Computed properties of CsRb2Na3As2 (R-3m)

CsRb2Na3As2 was built from Cs3Na3As2 (R-3m; itself a constructed crystal) by replacing 66.7% of the Cs by Rb in an ordered pattern.

How was it computed?
The geometry is from HSE06 (our DFT code, 420 eV cutoff) under symmetry constraints. Values from r2SCAN (our DFT code), r2SCAN+SOC (our DFT code) and the machine-learned potential SevenNet-l3i5 follow a separate relaxation.

Computing times, on virtual CPUs of a shared AMD EPYC server
Method | k-points | One run
HSE06 (our DFT code) | 5×5×5 | 42 s on 4 CPUs
r2SCAN (our DFT code) | 5×5×5 | 56 s on 1 CPU
r2SCAN+SOC (our DFT code) | 5×5×5 | 46 s on 2 CPUs
SevenNet-l3i5 | n/a | under 1 s on 1 CPU
One run is the wall time to compute the 8-atom cell from scratch, at fixed geometry with those k-points, plus any analysis of its bands, orbitals and charges, which differs between methods.

Where are the atoms?
The crystal is trigonal (R-3m). Its primitive cell in POSCAR format:
CsRb2Na3As2
1.0
-6.5552 0 0
3.2776 -5.677 0
3.2776 1.8923 8.2783
Na As Cs Rb
3 2 1 2
Direct
0.5 0.5 0.5
0 0 0.5
0.5 0 0.5
0.5043 0.2522 0.7565
0.4957 0.7478 0.2435
0 0 0
0.7834 0.3917 0.175
0.2166 0.6083 0.825

What does the calculation predict?
Property | HSE06 | r2SCAN | r2SCAN+SOC | SevenNet-l3i5
Band gap (eV) | 0.68 | 0.57 | 0.56 | n/a
Formation energy (eV/atom) | −0.366 | −0.452 | −0.453 | −0.315
Volume per atom (Å³) | 38.51 | 38.22 | 38.22 | 39.60
Bulk modulus (GPa) | n/a | n/a | n/a | 13
Harmonic-mean electron mass (m_e) | n/a | 0.143 | 0.141 | n/a
Shear modulus (GPa) | n/a | n/a | n/a | 5

In HSE06 the gap is indirect. PBEsol in our DFT code disagrees on the band gap, giving 0.20 eV. Local-orbital LDA in the program SIESTA disagrees on the band gap, giving 0.22 eV.

What is known of its stability?
At 0 K, HSE06 finds a vibration that is very soft or unstable.